Relaxed surfaces of GaIn3As4 (P-43m)

Miller indices refer to the conventional cell with roughly a = 6.0 Å. A slab's termination, or an adsorbate's site, needn't be the most stable one. Unless it was free, the lattice is the bulk crystal's, which may come from another functional.

A (110) slab (12 As, 3 Ga and 9 In atoms), relaxed in r2SCAN+rVV10 with the first 8 atoms held:
24
Lattice="5.9737 0 0 0 8.4481 0 0 0 24.9889" pbc="T T F"
As 1.431 4.224 11.394
In 2.987 2.112 11.483
In 2.987 6.336 11.483
As 1.431 0 11.572
Ga 0 0 13.595
As 4.543 2.023 13.595
In 0 4.224 13.595
As 4.543 6.425 13.595
As 1.355 0 6.96
As 1.136 4.224 7.119
In 2.586 2.152 7.713
In 2.586 6.296 7.713
In 0.069 0 9.283
Ga 0.038 4.224 9.325
As 4.58 2.2 9.376
As 4.58 6.248 9.376
As 1.472 0 15.59
In 3.044 2.104 15.794
As 1.482 4.224 15.767
In 3.044 6.344 15.794
Ga 5.575 4.224 17.309
In 5.571 0 17.395
As 4.39 2.237 18.085
As 4.39 6.211 18.085

A (100) slab (12 As, 3 Ga and 9 In atoms), relaxed in r2SCAN+rVV10:
24
Lattice="5.9737 0 0 0 5.9737 0 0 0 32.2611" pbc="T T F"
In 2.987 0 8.363
As 4.839 1.642 8.606
As 1.134 4.332 8.606
In 2.987 2.987 10.095
Ga 0 0 10.169
As 1.456 1.43 11.591
As 4.518 4.543 11.591
In 0 2.987 13.124
In 2.987 0 13.166
As 4.555 1.436 14.7
As 1.419 4.538 14.7
Ga 0 0 16.131
In 2.987 2.987 16.131
As 1.436 1.419 17.561
As 4.538 4.555 17.561
In 2.987 0 19.137
In 0 2.987 19.095
As 4.543 1.456 20.67
As 1.43 4.518 20.67
Ga 0 0 22.092
In 2.987 2.987 22.167
As 1.642 1.134 23.655
As 4.332 4.839 23.655
In 0 2.987 23.898

A (210) slab (16 As, 4 Ga and 12 In atoms), relaxed in r2SCAN+rVV10 with the first 14 atoms held:
32
Lattice="5.9737 0 0 0 13.3576 0 0 0 26.3619" pbc="T T F"
In 2.987 4.007 11.177
Ga 0 10.686 11.177
As 4.543 12.606 11.817
As 1.431 5.983 11.929
In 0 1.336 12.513
In 2.987 8.015 12.513
As 1.431 10.046 13.097
As 4.543 3.424 13.209
Ga 0 5.343 13.849
In 2.987 12.022 13.849
As 4.543 7.262 14.489
As 1.431 0.64 14.601
In 2.987 2.672 15.185
In 0 9.35 15.185
As 4.245 1.026 7.735
In 5.913 12.612 8.318
As 4.283 4.75 8.95
Ga 5.463 2.674 9.09
As 1.594 10.975 9.222
In 2.906 13.239 9.833
In 5.521 6.659 10.256
As 1.425 2.013 10.419
As 4.344 8.961 10.375
As 1.167 4.514 15.897
As 4.535 11.457 15.905
In 2.534 6.693 16.052
Ga 5.902 0.098 16.503
As 4.777 2.223 17.19
As 1.245 8.511 17.403
In 2.489 10.742 17.365
In 2.948 0.782 18.088
As 1.051 12.595 18.6

A (331) slab (32 As, 8 Ga and 24 In atoms), relaxed in r2SCAN+rVV10 with the first 24 atoms held:
64
Lattice="8.4481 0 0 4.2241 18.4122 0 0 0 25.6319" pbc="T T F"
As 4.224 11.588 11.166
As 2.023 2.484 11.281
As 6.425 2.484 11.281
As 8.448 11.547 11.339
In 4.224 3.876 11.61
Ga 8.448 3.876 11.61
In 6.336 13.082 11.61
In 10.56 13.082 11.61
As 4.224 17.402 12.537
As 2.023 8.298 12.652
As 6.425 8.298 12.652
As 8.448 17.362 12.709
In 2.112 0.485 12.98
In 6.336 0.485 12.98
In 4.224 9.691 12.98
Ga 8.448 9.691 12.98
As 8.448 4.805 13.907
As 6.425 14.113 14.022
As 10.471 14.113 14.022
As 4.224 4.764 14.08
In 2.112 6.299 14.351
In 6.336 6.299 14.351
In 4.224 15.505 14.351
Ga 8.448 15.505 14.351
As 2.24 3.263 6.954
As 6.208 3.263 6.954
In 8.448 4.219 7.881
Ga 4.224 4.253 7.93
As 2.235 9.141 8.219
As 6.213 9.141 8.219
As 8.448 18.128 8.283
In 2.265 1.335 8.822
In 6.183 1.335 8.822
As 4.224 18.385 9.138
Ga 4.224 10.098 9.247
In 8.448 10.131 9.155
As 6.258 14.902 9.743
As 10.638 14.902 9.743
As 4.224 5.798 9.83
As 8.448 5.755 10.005
In 2.11 7.319 10.153
In 6.338 7.319 10.153
In 8.448 16.364 10.219
Ga 4.224 16.181 10.284
In 6.458 11.906 15.292
In 10.438 11.906 15.292
As 2.196 1.532 15.412
As 6.252 1.532 15.412
As 8.448 10.287 15.43
As 4.224 10.571 15.582
Ga 4.224 2.906 15.766
In 8.448 2.942 15.823
In 6.386 17.594 16.528
In 10.51 17.594 16.528
Ga 4.224 8.299 16.577
As 2.028 7.411 16.808
As 6.42 7.411 16.808
As 8.448 16.029 16.776
As 4.224 16.213 16.921
In 2.179 5.028 17.862
In 6.269 5.028 17.862
In 8.448 9.081 18.059
As 4.224 3.473 18.17
As 8.448 3.708 18.365
